Relaxed structures from a DFT study of these cases:
- a 2-atom Ni cluster on α-cristobalite SiO2(101) with 4.9 single silanols per nm²
- a single Ni adatom on α-cristobalite SiO2(101) with 4.9 single silanols per nm²
- a 3-atom Ni cluster on α-cristobalite SiO2(101) with 4.9 single silanols per nm²
- a 4-atom Ni cluster on α-cristobalite SiO2(101) with 4.9 single silanols per nm²
- a 5-atom Ni cluster on α-cristobalite SiO2(101) with 4.9 single silanols per nm²
- a 6-atom Ni cluster on α-cristobalite SiO2(101) with 4.9 single silanols per nm²

They can include metastable forms and reference structures, such as a clean host or a free molecule. Learned potentials proposed many of the starting structures, and made any amorphous part.

A slab (H16Ni4O64Si32, net moment 4 μB), relaxed in r2SCAN+rVV10 with the first 40 atoms held:
116
Lattice="12.8567 0 0 -2.0524 12.6918 0 0 0 26.8" pbc="T T F"
H 7.08 2.814 2
H 3.353 5.987 2
H -0.375 9.16 2
H 8.755 12.333 2
H 1.73 0.184 2.474
H 10.859 3.357 2.474
H 7.132 6.53 2.474
H 3.405 9.703 2.474
O 5.86 1.102 3.332
O 2.133 4.275 3.332
O 11.262 7.448 3.332
O 7.535 10.621 3.332
Si 6.589 2.542 3.355
Si 2.862 5.715 3.355
Si -0.866 8.888 3.355
Si 8.264 12.061 3.355
Si 2.254 0.294 3.843
O 9.267 0.518 3.774
Si 11.383 3.467 3.843
O 5.539 3.691 3.774
Si 7.656 6.64 3.843
O 1.812 6.864 3.774
Si 3.929 9.813 3.843
O 10.941 10.037 3.774
O 0 2.816 3.898
O 9.129 5.989 3.898
O 5.402 9.162 3.898
O 1.675 12.335 3.898
Si 5.232 0.017 4.345
O 2.383 1.84 4.29
Si 1.505 3.19 4.345
O 11.512 5.013 4.29
Si 10.634 6.363 4.345
O 7.785 8.186 4.29
Si 6.907 9.536 4.345
O 4.058 11.359 4.29
O 7.806 2.578 4.414
O 4.078 5.75 4.414
O 0.351 8.923 4.414
O 9.48 12.096 4.414
Si 9.105 1.718 4.848
Si 5.379 4.891 4.842
O 10.406 2.676 4.864
O 6.678 5.849 4.864
Si 1.647 8.064 4.853
O 2.953 9.016 4.864
Si 10.779 11.238 4.851
O -0.774 12.192 4.864
O 5.24 0.64 5.837
O 1.544 3.825 5.83
O 10.654 7.028 5.812
O 6.936 10.175 5.83
O 8.917 1.13 6.34
O 5.209 4.273 6.325
O 1.437 7.485 6.347
O 10.573 10.663 6.342
Si 4.63 0.435 7.316
O 0.1 2.173 7.256
Si 0.891 3.582 7.282
O 9.257 5.393 7.284
Si 10.024 6.819 7.277
O 5.381 8.657 7.292
Si 6.296 9.996 7.294
O 1.792 11.715 7.361
O -0.117 4.797 7.62
O 8.998 8.007 7.623
O 5.331 11.241 7.639
O 3.649 1.676 7.658
Si 9.461 1.365 7.847
Si 5.749 4.591 7.815
Si 1.948 7.682 7.871
Si 11.094 10.86 7.863
O 10.915 0.708 8.048
O 5.864 6.186 8.016
O 3.419 7.032 8.046
O -0.298 10.204 8.028
O 7.204 3.941 8.056
O 9.618 2.942 8.156
O 2.094 9.245 8.248
O -1.596 12.427 8.23
Si 8.752 4.281 8.335
Si 4.944 7.475 8.291
O 5.818 0.481 8.411
Si 12.451 1.091 8.357
O 2.049 3.585 8.415
O 11.215 6.831 8.364
O 7.438 9.917 8.427
Si 1.219 10.603 8.401
Si 3.412 2.807 8.789
O 4.656 3.891 8.812
Si -0.362 5.933 8.752
Si 8.794 9.104 8.813
O 10.04 10.135 8.841
Si 5.108 12.356 8.787
O 8.416 0.674 8.863
O 0.934 6.895 8.856
O -0.243 1.748 9.837
O 5.196 7.987 9.848
O 8.988 4.848 9.868
O 1.259 11.163 9.917
H 5.181 8.933 10.056
H 9.908 4.969 10.161
O -0.789 5.228 10.158
O 4.901 11.554 10.192
O 3.269 2.226 10.287
O 8.692 8.429 10.268
H 2.106 11.396 10.307
H 0.511 1.466 10.365
H -0.316 4.437 10.434
H 8.077 7.694 10.443
Ni 5.347 4.323 10.727
H 4.104 2.186 10.808
H 4.993 12.073 10.999
Ni 7.405 4.858 11.146
Ni 5.827 6.527 11.115
Ni 6.564 2.792 11.849

A slab (H16Ni4O64Si32, net moment 2 μB), relaxed in r2SCAN+rVV10 with the first 40 atoms held:
116
Lattice="12.8567 0 0 -2.0524 12.6918 0 0 0 26.8" pbc="T T F"
H 7.08 2.814 2
H 3.353 5.987 2
H -0.375 9.16 2
H 8.755 12.333 2
H 1.73 0.184 2.474
H 10.859 3.357 2.474
H 7.132 6.53 2.474
H 3.405 9.703 2.474
O 5.86 1.102 3.332
O 2.133 4.275 3.332
O 11.262 7.448 3.332
O 7.535 10.621 3.332
Si 6.589 2.542 3.355
Si 2.862 5.715 3.355
Si -0.866 8.888 3.355
Si 8.264 12.061 3.355
Si 2.254 0.294 3.843
O 9.267 0.518 3.774
Si 11.383 3.467 3.843
O 5.539 3.691 3.774
Si 7.656 6.64 3.843
O 1.812 6.864 3.774
Si 3.929 9.813 3.843
O 10.941 10.037 3.774
O 0 2.816 3.898
O 9.129 5.989 3.898
O 5.402 9.162 3.898
O 1.675 12.335 3.898
Si 5.232 0.017 4.345
O 2.383 1.84 4.29
Si 1.505 3.19 4.345
O 11.512 5.013 4.29
Si 10.634 6.363 4.345
O 7.785 8.186 4.29
Si 6.907 9.536 4.345
O 4.058 11.359 4.29
O 7.806 2.578 4.414
O 4.078 5.75 4.414
O 0.351 8.923 4.414
O 9.48 12.096 4.414
Si 9.104 1.717 4.849
Si 1.648 8.065 4.847
Si 10.782 11.237 4.85
O 10.407 2.673 4.865
Si 5.372 4.891 4.851
O 6.679 5.842 4.865
O 2.954 9.018 4.864
O -0.776 12.197 4.864
O 5.269 0.674 5.816
O 1.523 3.862 5.811
O 10.709 6.995 5.825
O 6.898 10.14 5.849
O 8.929 1.118 6.343
O 5.142 4.314 6.343
O 1.429 7.484 6.332
O 10.61 10.654 6.347
Si 4.648 0.415 7.277
O 0.16 2.204 7.278
Si 0.906 3.642 7.28
O 9.129 5.47 7.254
Si 10.05 6.804 7.276
Si 6.324 9.947 7.35
O 1.85 11.672 7.259
O 5.529 8.54 7.42
O 3.602 1.593 7.633
O 9.096 8.067 7.571
O -0.129 4.811 7.657
O 5.341 11.181 7.715
Si 9.489 1.421 7.833
Si 1.969 7.668 7.845
Si 5.672 4.487 7.862
Si -1.697 10.875 7.854
O 10.947 0.761 8.028
O 9.596 3.018 8.046
O 7.149 3.844 7.985
O 3.43 6.991 7.981
O -0.229 10.244 8.052
O 2.157 9.231 8.222
O -1.559 12.45 8.187
Si 12.488 1.104 8.326
Si 8.66 4.308 8.265
O 5.807 6.042 8.279
O 5.835 0.474 8.373
O 2.104 3.654 8.36
O 11.166 6.721 8.434
Si 4.936 7.404 8.405
O 7.543 9.993 8.413
Si 1.315 10.601 8.355
Si 3.372 2.74 8.754
Si -0.329 5.921 8.837
O 0.919 6.955 8.834
Si 8.871 9.14 8.754
Si 5.101 12.339 8.816
O 8.437 0.687 8.855
O 4.677 3.689 8.857
O 10.125 10.156 8.865
O 8.817 4.899 9.805
O 1.487 11.246 9.841
O -0.159 1.681 9.862
O 5.032 8.02 9.9
H 8.896 5.854 9.955
H 0.75 1.886 10.147
O 8.702 8.246 10.104
O 2.931 2.057 10.167
O -0.408 5.295 10.309
H 2.33 11.094 10.282
O 4.897 11.706 10.288
H 3.378 1.25 10.443
H 11.827 4.575 10.558
H 4.753 7.479 10.641
Ni 9.003 1.329 10.71
H 8.447 8.677 10.923
Ni 11.191 2.192 11.022
H 5.266 12.279 10.999
Ni 9.399 3.548 11.137
Ni 9.731 2.01 12.686

A slab (H16Ni4O64Si32, net moment 2 μB), relaxed in r2SCAN+rVV10 with the first 40 atoms held:
116
Lattice="12.8567 0 0 -2.0524 12.6918 0 0 0 26.8" pbc="T T F"
H 7.08 2.814 2
H 3.353 5.987 2
H -0.375 9.16 2
H 8.755 12.333 2
H 1.73 0.184 2.474
H 10.859 3.357 2.474
H 7.132 6.53 2.474
H 3.405 9.703 2.474
O 5.86 1.102 3.332
O 2.133 4.275 3.332
O 11.262 7.448 3.332
O 7.535 10.621 3.332
Si 6.589 2.542 3.355
Si 2.862 5.715 3.355
Si -0.866 8.888 3.355
Si 8.264 12.061 3.355
Si 2.254 0.294 3.843
O 9.267 0.518 3.774
Si 11.383 3.467 3.843
O 5.539 3.691 3.774
Si 7.656 6.64 3.843
O 1.812 6.864 3.774
Si 3.929 9.813 3.843
O 10.941 10.037 3.774
O 0 2.816 3.898
O 9.129 5.989 3.898
O 5.402 9.162 3.898
O 1.675 12.335 3.898
Si 5.232 0.017 4.345
O 2.383 1.84 4.29
Si 1.505 3.19 4.345
O 11.512 5.013 4.29
Si 10.634 6.363 4.345
O 7.785 8.186 4.29
Si 6.907 9.536 4.345
O 4.058 11.359 4.29
O 7.806 2.578 4.414
O 4.078 5.75 4.414
O 0.351 8.923 4.414
O 9.48 12.096 4.414
Si 9.106 1.719 4.845
Si 1.645 8.063 4.849
Si 10.775 11.241 4.837
O 10.406 2.677 4.863
Si 5.378 4.891 4.859
O 6.68 5.85 4.864
O 2.956 9.011 4.869
O -0.773 12.186 4.868
O 1.556 3.833 5.821
O 10.645 7.009 5.831
O 6.927 10.167 5.83
O 5.311 0.614 5.85
O 8.934 1.108 6.326
O 1.393 7.477 6.332
O 10.515 10.657 6.32
O 5.211 4.329 6.366
O 0.199 2.064 7.194
Si 4.767 0.33 7.349
Si 0.942 3.499 7.269
O 9.315 5.269 7.256
Si 10.082 6.684 7.304
Si 6.359 9.911 7.312
O 1.988 11.573 7.318
O 5.661 8.453 7.361
O 3.686 1.49 7.694
O -0.118 4.649 7.664
Si 9.483 1.297 7.831
O 3.476 6.98 7.849
Si 1.985 7.595 7.831
O 9.044 7.835 7.787
O -0.202 10.164 7.755
Si -1.664 10.816 7.775
O 5.362 11.073 7.759
Si 5.731 4.48 7.898
O 10.961 0.665 8.023
O 7.215 3.873 8.074
O 9.621 2.858 8.217
O -1.549 12.355 8.229
Si 12.504 1.03 8.319
O 2.101 9.133 8.311
O 7.623 9.96 8.347
Si 1.266 10.528 8.321
O 2.122 3.515 8.37
Si 8.761 4.215 8.366
O 5.824 6.03 8.353
O 11.287 6.718 8.379
Si 4.952 7.387 8.359
O 5.914 0.398 8.489
Si 8.926 9.107 8.749
O 8.444 0.544 8.813
Si 3.438 2.665 8.776
O 4.711 3.658 8.846
Si -0.289 5.813 8.772
O 1.025 6.751 8.826
O 10.26 9.988 8.814
Si 5.045 12.071 9.038
H 3.783 9.938 9.528
O -0.175 1.707 9.792
O 4.764 8.041 9.834
O 3.753 10.868 9.812
O 1.096 11.133 9.818
O 8.945 4.838 9.854
H 0.714 1.644 10.167
O 3.051 2.036 10.23
H 9.848 4.861 10.196
O -0.665 5.161 10.216
H 1.971 11.15 10.243
H 5.452 8.573 10.269
O 8.5 8.743 10.314
H -0.283 4.302 10.42
H 3.523 1.245 10.504
Ni 6.816 12.548 10.549
Ni 7.277 10.314 10.756
H 9.134 8.369 10.932
Ni 5.128 11.084 11.058
Ni 6.762 11.517 12.548

A slab (H16Ni4O64Si32, net moment 4 μB), relaxed in r2SCAN+rVV10 with the first 40 atoms held:
116
Lattice="12.8567 0 0 -2.0524 12.6918 0 0 0 26.8" pbc="T T F"
H 7.08 2.814 2
H 3.353 5.987 2
H -0.375 9.16 2
H 8.755 12.333 2
H 1.73 0.184 2.474
H 10.859 3.357 2.474
H 7.132 6.53 2.474
H 3.405 9.703 2.474
O 5.86 1.102 3.332
O 2.133 4.275 3.332
O 11.262 7.448 3.332
O 7.535 10.621 3.332
Si 6.589 2.542 3.355
Si 2.862 5.715 3.355
Si -0.866 8.888 3.355
Si 8.264 12.061 3.355
Si 2.254 0.294 3.843
O 9.267 0.518 3.774
Si 11.383 3.467 3.843
O 5.539 3.691 3.774
Si 7.656 6.64 3.843
O 1.812 6.864 3.774
Si 3.929 9.813 3.843
O 10.941 10.037 3.774
O 0 2.816 3.898
O 9.129 5.989 3.898
O 5.402 9.162 3.898
O 1.675 12.335 3.898
Si 5.232 0.017 4.345
O 2.383 1.84 4.29
Si 1.505 3.19 4.345
O 11.512 5.013 4.29
Si 10.634 6.363 4.345
O 7.785 8.186 4.29
Si 6.907 9.536 4.345
O 4.058 11.359 4.29
O 7.806 2.578 4.414
O 4.078 5.75 4.414
O 0.351 8.923 4.414
O 9.48 12.096 4.414
Si 5.377 4.894 4.846
Si 9.104 1.716 4.851
O 10.407 2.671 4.865
O 6.68 5.847 4.865
Si 1.651 8.065 4.856
O 2.953 9.021 4.864
Si 10.78 11.24 4.857
O -0.773 12.195 4.863
O 5.246 0.672 5.822
O 1.512 3.829 5.822
O 10.664 6.985 5.831
O 6.941 10.184 5.822
O 8.901 1.105 6.333
O 5.159 4.319 6.339
O 1.478 7.502 6.364
O 10.598 10.7 6.37
O 5.518 8.512 7.244
O 1.769 11.678 7.228
Si 4.602 0.401 7.269
O 0.033 2.217 7.3
Si 0.81 3.637 7.254
O 9.216 5.393 7.343
Si 10.05 6.78 7.309
Si 6.291 9.936 7.271
O -0.142 4.883 7.583
O 9.045 8.018 7.606
O 5.261 11.132 7.613
O 3.567 1.587 7.652
Si 9.389 1.336 7.86
Si 5.7 4.523 7.85
Si 1.978 7.717 7.887
Si 11.078 10.92 7.904
O 7.157 3.879 8.027
O 10.853 0.697 8.102
O 3.453 7.109 8.134
O -0.31 10.297 8.139
O 9.535 2.904 8.179
O 5.826 6.082 8.243
O 2.074 9.281 8.275
O -1.649 12.489 8.288
O 5.762 0.428 8.389
Si 12.373 1.141 8.404
O 2.024 3.608 8.351
Si 8.691 4.269 8.391
O 11.226 6.837 8.415
Si 5.006 7.465 8.374
O 7.447 9.964 8.4
Si 1.238 10.657 8.379
Si 3.372 2.775 8.718
O 8.346 0.573 8.836
O 4.637 3.757 8.814
Si 8.784 9.12 8.758
Si 5.031 12.261 8.753
Si -0.388 5.867 8.905
O 0.97 6.918 8.885
O 10.028 10.15 8.864
O 5.231 8.125 9.847
O 1.45 11.363 9.833
O -0.274 1.788 9.894
O 8.865 4.801 9.902
O 2.978 2.203 10.209
H 6.136 8.085 10.185
O 8.434 8.39 10.173
H 2.356 11.367 10.171
O 4.673 11.554 10.176
H 11.79 2.246 10.334
H 2.978 1.25 10.361
Ni 1.127 3.403 10.446
H 9.488 4.232 10.436
H 8.883 7.562 10.371
H 5.075 10.699 10.364
Ni 1.252 5.751 10.596
Ni 12.045 4.632 10.711
O 10.755 3.308 11.021
H 10.623 3.075 11.945
Ni 0.81 4.511 12.39

A slab (H16Ni4O64Si32, net moment 2 μB), relaxed in PBEsol with the first 40 atoms held:
116
Lattice="12.8567 0 0 -2.0524 12.6918 0 0 0 26.8" pbc="T T F"
H 7.08 2.814 2
H 3.353 5.987 2
H -0.375 9.16 2
H 8.755 12.333 2
H 1.73 0.184 2.474
H 10.859 3.357 2.474
H 7.132 6.53 2.474
H 3.405 9.703 2.474
O 5.86 1.102 3.332
O 2.133 4.275 3.332
O 11.262 7.448 3.332
O 7.535 10.621 3.332
Si 6.589 2.542 3.355
Si 2.862 5.715 3.355
Si -0.866 8.888 3.355
Si 8.264 12.061 3.355
Si 2.254 0.294 3.843
O 9.267 0.518 3.774
Si 11.383 3.467 3.843
O 5.539 3.691 3.774
Si 7.656 6.64 3.843
O 1.812 6.864 3.774
Si 3.929 9.813 3.843
O 10.941 10.037 3.774
O 0 2.816 3.898
O 9.129 5.989 3.898
O 5.402 9.162 3.898
O 1.675 12.335 3.898
Si 5.232 0.017 4.345
O 2.383 1.84 4.29
Si 1.505 3.19 4.345
O 11.512 5.013 4.29
Si 10.634 6.363 4.345
O 7.785 8.186 4.29
Si 6.907 9.536 4.345
O 4.058 11.359 4.29
O 7.806 2.578 4.414
O 4.078 5.75 4.414
O 0.351 8.923 4.414
O 9.48 12.096 4.414
Si 9.107 1.719 4.857
O 10.414 2.676 4.882
Si 5.381 4.887 4.869
O 6.685 5.85 4.876
Si 1.647 8.061 4.869
O 2.958 9.017 4.88
Si 10.78 11.237 4.864
O -0.767 12.193 4.881
O 1.545 3.817 5.84
O 10.655 7.053 5.811
O 6.977 10.159 5.839
O 5.226 0.606 5.868
O 8.906 1.139 6.36
O 5.223 4.292 6.368
O 1.423 7.492 6.376
O 10.558 10.685 6.37
O 0.1 2.143 7.272
Si 0.895 3.559 7.297
O 9.289 5.386 7.271
Si 10.028 6.833 7.282
O 5.302 8.698 7.276
Si 6.285 9.991 7.284
Si 4.617 0.383 7.356
O 1.769 11.662 7.405
O -0.141 4.762 7.629
O 5.365 11.296 7.557
O 3.624 1.615 7.731
O 8.98 8.001 7.655
Si 9.457 1.374 7.869
Si 5.781 4.629 7.875
Si 1.922 7.658 7.919
Si 11.059 10.857 7.908
O 7.24 3.925 8.033
O 5.887 6.252 7.965
O 10.901 0.679 8.08
O 3.4 7.005 8.082
O -0.346 10.162 8.082
O 9.654 2.945 8.204
Si 8.779 4.295 8.348
Si 4.918 7.502 8.298
O 2.048 9.213 8.35
O -1.604 12.419 8.326
Si 12.436 1.09 8.399
O 2.053 3.577 8.435
O 11.226 6.857 8.372
O 5.791 0.405 8.487
O 7.375 9.88 8.475
Si 1.17 10.579 8.471
Si 3.407 2.779 8.84
O 4.67 3.852 8.827
Si -0.389 5.899 8.764
Si 5.134 12.326 8.782
O 8.399 0.704 8.907
O 0.927 6.834 8.909
Si 8.754 9.082 8.865
O 9.979 10.151 8.881
O 5.112 8.108 9.842
O -0.282 1.801 9.87
O 9.069 4.874 9.88
H 5.287 9.067 9.961
O 1.178 11.163 9.985
H 10.018 5.051 10.128
O 11.959 5.166 10.148
O 5.009 11.449 10.164
O 3.314 2.183 10.348
H -0.524 4.282 10.329
O 8.658 8.436 10.335
H 1.946 11.667 10.294
H 0.423 1.46 10.445
Ni 5.387 4.578 10.47
H 8.046 7.665 10.542
Ni 7.542 5.397 10.908
H 5.493 11.781 10.937
H 3.816 2.768 10.979
Ni 5.746 6.743 11.068
Ni 6.067 5.135 12.54

A slab (H16Ni4O64Si32, net moment 2 μB), relaxed in rev-vdW-DF2 with the first 40 atoms held:
116
Lattice="12.8567 0 0 -2.0524 12.6918 0 0 0 26.8" pbc="T T F"
H 7.08 2.814 2
H 3.353 5.987 2
H -0.375 9.16 2
H 8.755 12.333 2
H 1.73 0.184 2.474
H 10.859 3.357 2.474
H 7.132 6.53 2.474
H 3.405 9.703 2.474
O 5.86 1.102 3.332
O 2.133 4.275 3.332
O 11.262 7.448 3.332
O 7.535 10.621 3.332
Si 6.589 2.542 3.355
Si 2.862 5.715 3.355
Si -0.866 8.888 3.355
Si 8.264 12.061 3.355
Si 2.254 0.294 3.843
O 9.267 0.518 3.774
Si 11.383 3.467 3.843
O 5.539 3.691 3.774
Si 7.656 6.64 3.843
O 1.812 6.864 3.774
Si 3.929 9.813 3.843
O 10.941 10.037 3.774
O 0 2.816 3.898
O 9.129 5.989 3.898
O 5.402 9.162 3.898
O 1.675 12.335 3.898
Si 5.232 0.017 4.345
O 2.383 1.84 4.29
Si 1.505 3.19 4.345
O 11.512 5.013 4.29
Si 10.634 6.363 4.345
O 7.785 8.186 4.29
Si 6.907 9.536 4.345
O 4.058 11.359 4.29
O 7.806 2.578 4.414
O 4.078 5.75 4.414
O 0.351 8.923 4.414
O 9.48 12.096 4.414
Si 9.107 1.715 4.867
O 10.415 2.677 4.892
Si 5.378 4.886 4.87
O 6.687 5.848 4.89
Si 1.646 8.06 4.873
O 2.96 9.016 4.891
Si 10.779 11.233 4.869
O -0.766 12.192 4.89
O 1.541 3.837 5.836
O 10.645 7.05 5.818
O 6.978 10.177 5.835
O 5.239 0.627 5.862
O 8.908 1.125 6.37
O 5.2 4.271 6.368
O 1.404 7.476 6.372
O 10.552 10.646 6.362
Si 4.627 0.397 7.349
O 0.142 2.135 7.282
Si 0.904 3.574 7.301
O 9.298 5.351 7.28
Si 10.022 6.814 7.293
O 5.381 8.627 7.258
Si 6.3 9.973 7.287
O 1.793 11.663 7.386
O 5.317 11.234 7.579
O 3.622 1.626 7.716
O -0.149 4.761 7.652
O 8.955 7.967 7.68
Si 9.48 1.333 7.882
Si 5.775 4.572 7.87
Si 1.945 7.643 7.903
Si 11.094 10.818 7.891
O 3.421 6.967 8.018
O -0.304 10.117 8.031
O 10.937 0.654 8.067
O 7.237 3.886 8.053
O 5.902 6.181 8.063
O 9.66 2.908 8.237
Si 4.936 7.46 8.292
O 2.111 9.204 8.323
O -1.554 12.387 8.279
Si 12.479 1.055 8.393
O 2.081 3.622 8.426
Si 8.782 4.26 8.361
O 11.222 6.851 8.385
Si 1.204 10.559 8.442
O 5.806 0.425 8.48
O 7.408 9.91 8.468
Si 3.408 2.779 8.844
Si -0.378 5.91 8.788
Si 5.122 12.295 8.792
O 8.43 0.629 8.912
O 4.703 3.822 8.881
O 0.947 6.843 8.912
Si 8.767 9.08 8.877
O 10.027 10.113 8.882
O 5.097 8.06 9.839
O -0.239 1.723 9.885
O 9.018 4.859 9.896
H 5.094 9.027 10.005
O 1.18 11.137 9.962
H 9.949 5.039 10.178
O 11.995 5.209 10.197
O 4.952 11.425 10.18
O 3.247 2.116 10.324
H 1.931 11.65 10.3
H 0.544 1.464 10.402
O 8.664 8.454 10.359
H -0.427 4.381 10.465
H 8.062 7.691 10.585
Ni 5.311 4.49 10.67
H 3.676 2.673 11.026
Ni 7.506 5.359 11.032
H 5.426 11.735 10.967
Ni 5.676 6.712 11.175
Ni 6.036 5.147 12.712

A slab (H16Ni4O64Si32, net moment 2 μB), relaxed in PBEsol with the first 40 atoms held:
116
Lattice="12.8567 0 0 -2.0524 12.6918 0 0 0 26.8" pbc="T T F"
H 7.08 2.814 2
H 3.353 5.987 2
H -0.375 9.16 2
H 8.755 12.333 2
H 1.73 0.184 2.474
H 10.859 3.357 2.474
H 7.132 6.53 2.474
H 3.405 9.703 2.474
O 5.86 1.102 3.332
O 2.133 4.275 3.332
O 11.262 7.448 3.332
O 7.535 10.621 3.332
Si 6.589 2.542 3.355
Si 2.862 5.715 3.355
Si -0.866 8.888 3.355
Si 8.264 12.061 3.355
Si 2.254 0.294 3.843
O 9.267 0.518 3.774
Si 11.383 3.467 3.843
O 5.539 3.691 3.774
Si 7.656 6.64 3.843
O 1.812 6.864 3.774
Si 3.929 9.813 3.843
O 10.941 10.037 3.774
O 0 2.816 3.898
O 9.129 5.989 3.898
O 5.402 9.162 3.898
O 1.675 12.335 3.898
Si 5.232 0.017 4.345
O 2.383 1.84 4.29
Si 1.505 3.19 4.345
O 11.512 5.013 4.29
Si 10.634 6.363 4.345
O 7.785 8.186 4.29
Si 6.907 9.536 4.345
O 4.058 11.359 4.29
O 7.806 2.578 4.414
O 4.078 5.75 4.414
O 0.351 8.923 4.414
O 9.48 12.096 4.414
Si 9.107 1.716 4.866
O 10.413 2.674 4.879
Si 5.374 4.888 4.867
O 6.684 5.845 4.881
Si 1.651 8.064 4.861
O 2.961 9.019 4.881
Si 10.785 11.237 4.864
O -0.769 12.198 4.88
O 5.27 0.669 5.827
O 1.526 3.872 5.815
O 10.722 6.985 5.835
O 6.879 10.121 5.871
O 8.937 1.125 6.37
O 5.146 4.316 6.372
O 1.422 7.504 6.362
O 10.618 10.665 6.376
Si 4.632 0.4 7.285
O 0.164 2.208 7.292
Si 0.903 3.655 7.288
O 9.06 5.514 7.269
Si 10.036 6.813 7.283
O 1.839 11.648 7.264
Si 6.314 9.935 7.384
O 9.118 8.118 7.546
O 5.506 8.53 7.478
O 3.569 1.576 7.63
O -0.14 4.826 7.659
O 5.328 11.174 7.759
Si 9.501 1.464 7.868
Si 5.657 4.473 7.909
Si 1.941 7.678 7.892
Si -1.705 10.891 7.897
O 9.62 3.078 8.005
O 3.397 6.979 8.046
O 10.954 0.766 8.051
O 7.139 3.833 8.063
O -0.241 10.244 8.129
O -1.549 12.466 8.246
Si 8.652 4.339 8.306
O 2.148 9.236 8.305
O 5.804 0.465 8.405
Si 12.493 1.127 8.371
O 2.106 3.685 8.373
O 5.778 6.028 8.353
Si 1.308 10.617 8.411
O 11.129 6.713 8.471
Si 4.907 7.397 8.475
O 7.529 9.991 8.462
Si 3.342 2.718 8.765
Si 8.872 9.14 8.774
O 8.415 0.716 8.866
O 4.664 3.65 8.902
Si -0.357 5.909 8.87
O 0.88 6.968 8.881
O 10.113 10.177 8.918
Si 5.086 12.349 8.851
O 8.819 4.974 9.84
O -0.107 1.72 9.904
O 1.496 11.313 9.883
H 8.944 5.942 9.963
O 5.006 8.013 9.98
O 8.719 8.188 10.1
H 0.833 1.906 10.163
O 2.846 2.002 10.16
H 3.207 1.115 10.344
O -0.441 5.266 10.341
H 2.38 11.227 10.288
O 4.895 11.786 10.364
Ni 9.061 1.428 10.568
H 11.777 4.523 10.563
H 4.676 7.47 10.711
H 8.354 8.577 10.909
Ni 11.23 2.246 10.95
H 5.405 12.356 11.008
Ni 9.449 3.62 11.069
Ni 9.759 2.066 12.6

A slab (H16Ni4O64Si32, net moment 2 μB), relaxed in rev-vdW-DF2 with the first 40 atoms held:
116
Lattice="12.8567 0 0 -2.0524 12.6918 0 0 0 26.8" pbc="T T F"
H 7.08 2.814 2
H 3.353 5.987 2
H -0.375 9.16 2
H 8.755 12.333 2
H 1.73 0.184 2.474
H 10.859 3.357 2.474
H 7.132 6.53 2.474
H 3.405 9.703 2.474
O 5.86 1.102 3.332
O 2.133 4.275 3.332
O 11.262 7.448 3.332
O 7.535 10.621 3.332
Si 6.589 2.542 3.355
Si 2.862 5.715 3.355
Si -0.866 8.888 3.355
Si 8.264 12.061 3.355
Si 2.254 0.294 3.843
O 9.267 0.518 3.774
Si 11.383 3.467 3.843
O 5.539 3.691 3.774
Si 7.656 6.64 3.843
O 1.812 6.864 3.774
Si 3.929 9.813 3.843
O 10.941 10.037 3.774
O 0 2.816 3.898
O 9.129 5.989 3.898
O 5.402 9.162 3.898
O 1.675 12.335 3.898
Si 5.232 0.017 4.345
O 2.383 1.84 4.29
Si 1.505 3.19 4.345
O 11.512 5.013 4.29
Si 10.634 6.363 4.345
O 7.785 8.186 4.29
Si 6.907 9.536 4.345
O 4.058 11.359 4.29
O 7.806 2.578 4.414
O 4.078 5.75 4.414
O 0.351 8.923 4.414
O 9.48 12.096 4.414
Si 9.106 1.713 4.87
O 10.414 2.674 4.891
Si 5.373 4.887 4.871
O 6.687 5.843 4.892
Si 1.649 8.061 4.866
O 2.962 9.019 4.891
Si 10.783 11.234 4.87
O -0.768 12.198 4.89
O 5.27 0.68 5.827
O 1.52 3.87 5.821
O 10.713 7.002 5.836
O 6.897 10.145 5.862
O 8.924 1.103 6.371
O 5.132 4.3 6.37
O 1.417 7.473 6.359
O 10.601 10.645 6.375
Si 4.634 0.408 7.289
O 0.164 2.185 7.294
Si 0.897 3.642 7.297
O 9.121 5.459 7.266
Si 10.043 6.805 7.293
O 1.847 11.649 7.269
O 5.536 8.513 7.438
Si 6.315 9.94 7.368
O 3.564 1.58 7.642
O 9.071 8.069 7.585
O -0.159 4.805 7.679
O 5.301 11.164 7.732
Si 9.498 1.403 7.872
Si 5.677 4.457 7.898
Si 1.974 7.647 7.879
Si -1.692 10.855 7.893
O 7.159 3.796 8.011
O 3.436 6.945 8.005
O 10.958 0.716 8.06
O 9.633 3.01 8.076
O -0.224 10.196 8.086
O -1.524 12.434 8.241
Si 8.67 4.295 8.298
O 5.833 6.016 8.334
O 2.189 9.214 8.27
O 5.813 0.482 8.408
Si 12.501 1.089 8.368
O 2.099 3.677 8.39
Si 4.943 7.38 8.444
Si 1.324 10.582 8.392
O 11.154 6.738 8.472
O 7.528 10.011 8.453
Si 3.352 2.726 8.784
Si 8.854 9.132 8.792
O 8.431 0.664 8.896
O 4.681 3.655 8.908
Si -0.344 5.913 8.88
O 0.922 6.94 8.886
O 10.124 10.142 8.918
Si 5.075 12.324 8.85
O 8.817 4.901 9.846
O -0.136 1.686 9.908
O 5.029 8.014 9.946
O 1.489 11.251 9.881
H 8.867 5.869 9.999
O 8.671 8.213 10.14
H 0.791 1.864 10.195
O 2.882 2.026 10.197
H 2.351 11.12 10.318
O 4.852 11.691 10.335
H 3.3 1.181 10.443
O -0.429 5.28 10.361
H 11.796 4.549 10.599
Ni 9.02 1.324 10.703
H 4.731 7.471 10.691
H 8.372 8.637 10.96
H 5.311 12.226 11.039
Ni 11.211 2.177 11.064
Ni 9.405 3.555 11.181
Ni 9.727 1.996 12.741
